Relaxed surfaces of ErZrRuIr (F-43m)

Miller indices refer to the conventional cell with roughly a = 6.6 Å. A slab's termination, or an adsorbate's site, needn't be the most stable one. Unless it was free, the lattice is the bulk crystal's, which may come from another functional.

A (110) slab (7 Er, 7 Ir, 7 Ru and 7 Zr atoms), relaxed in r2SCAN:
28
Lattice="4.6841 0 0 0 6.6244 0 0 0 29.3324" pbc="T T F"
Er 0 0.003 7.391
Zr 0 3.335 7.735
Ru 2.342 1.702 7.845
Ir 2.342 4.918 7.824
Zr 2.342 0.002 9.869
Ir 0 1.635 9.959
Er 2.342 3.31 10.031
Ru 0 4.97 9.977
Zr 0 3.312 12.329
Er 0 6.623 12.285
Ru 2.342 1.653 12.357
Ir 2.342 4.972 12.356
Ir 0 1.644 14.666
Er 2.342 3.312 14.666
Ru 0 4.978 14.666
Zr 2.342 6.623 14.666
Ru 2.342 1.653 16.975
Zr 0 3.312 17.003
Ir 2.342 4.972 16.977
Er 0 6.623 17.048
Er 2.342 3.31 19.301
Ir 0 1.635 19.373
Ru 0 4.97 19.356
Zr 2.342 0.002 19.463
Ru 2.342 1.702 21.487
Ir 2.342 4.918 21.509
Zr 0 3.335 21.597
Er 0 0.003 21.941

A (331) slab (7 Er, 7 Ir, 7 Ru and 7 Zr atoms), relaxed in r2SCAN with the first 10 atoms held:
28
Lattice="4.6841 0 0 2.3421 10.2088 0 0 0 25.5382" pbc="T T F"
Ir 2.342 5.91 11.059
Zr 4.684 4.298 11.439
Ru 2.342 2.687 11.819
Er 4.684 1.075 12.199
Ir 4.684 9.672 12.579
Zr 2.342 8.06 12.959
Ru 4.684 6.448 13.339
Er 2.342 4.836 13.719
Ir 4.684 3.224 14.099
Zr 2.342 1.612 14.479
Er 4.684 0.009 7.649
Ir 4.684 8.65 8.27
Zr 2.342 7.004 8.492
Er 2.342 3.682 8.985
Ru 4.685 5.412 9.017
Ir 4.684 2.033 9.62
Zr 2.342 0.529 9.927
Ru 2.342 9.121 10.304
Er 4.684 7.517 10.726
Ru 4.684 0.01 14.858
Er 4.684 8.593 15.156
Ir 2.342 6.968 15.61
Zr 4.684 5.438 16.019
Ru 2.341 3.788 16.194
Ir 2.342 0.485 16.898
Er 4.684 2.205 16.93
Zr 2.342 9.096 17.34
Ru 4.684 7.629 17.573

A (111) slab (8 Er, 8 Ir, 8 Ru and 8 Zr atoms), relaxed in r2SCAN with the first 14 atoms held:
32
Lattice="4.6841 0 0 0 8.1132 0 0 0 30.5783" pbc="T T F"
Er 0 2.704 12.421
Er 2.342 6.761 12.421
Ir 2.342 1.352 13.377
Ir 0 5.409 13.377
Zr 0 0 14.333
Zr 2.342 4.057 14.333
Ru 0 2.704 15.289
Ru 2.342 6.761 15.289
Er 2.342 1.352 16.245
Er 0 5.409 16.245
Ir 0 0 17.201
Ir 2.342 4.057 17.201
Zr 0 2.704 18.158
Zr 2.342 6.761 18.158
Ru 0 5.487 8.156
Er 0 0.061 8.515
Er 2.342 4.013 8.535
Ir 0 2.652 9.65
Ir 2.342 6.855 9.616
Zr 2.342 1.357 10.469
Zr 0 5.41 10.519
Ru 0 0.023 11.475
Ru 2.342 4.043 11.487
Ru 2.342 1.338 19.102
Ru 0 5.404 19.123
Er 2.342 4.051 20.002
Er 0 8.094 20.155
Ir 0 2.669 20.985
Ir 2.342 6.737 20.958
Zr 2.342 1.413 21.922
Zr 0 5.352 21.857
Ru 2.342 3.774 22.551

A (211) slab (8 Er, 8 Ir, 8 Ru and 8 Zr atoms), relaxed in r2SCAN with the first 16 atoms held:
32
Lattice="4.6841 0 0 0 11.4738 0 0 0 24.7454" pbc="T T F"
Ru 0 0.956 10.344
Er 0 3.825 10.344
Ir 0 6.693 10.344
Zr 0 9.561 10.344
Er 2.342 0 11.697
Ir 2.342 2.868 11.697
Zr 2.342 5.737 11.697
Ru 2.342 8.605 11.697
Zr 0 1.912 13.049
Ru 0 4.781 13.049
Er 0 7.649 13.049
Ir 0 10.518 13.049
Ru 2.342 0.956 14.401
Er 2.342 3.825 14.401
Ir 2.342 6.693 14.401
Zr 2.342 9.561 14.401
Er 0 0.012 7.589
Zr 0 5.787 7.8
Ir 0 2.791 7.93
Ru 0 8.483 7.964
Zr 2.342 1.975 8.938
Er 2.342 7.763 8.88
Ru 2.342 4.921 8.991
Ir 2.342 10.693 9.043
Ir 0 2.712 15.738
Ru 0 8.43 15.692
Zr 0 5.668 15.806
Er 0 11.34 15.856
Ru 2.342 4.922 16.808
Ir 2.342 10.546 16.813
Zr 2.342 1.852 16.891
Er 2.342 7.613 17.155
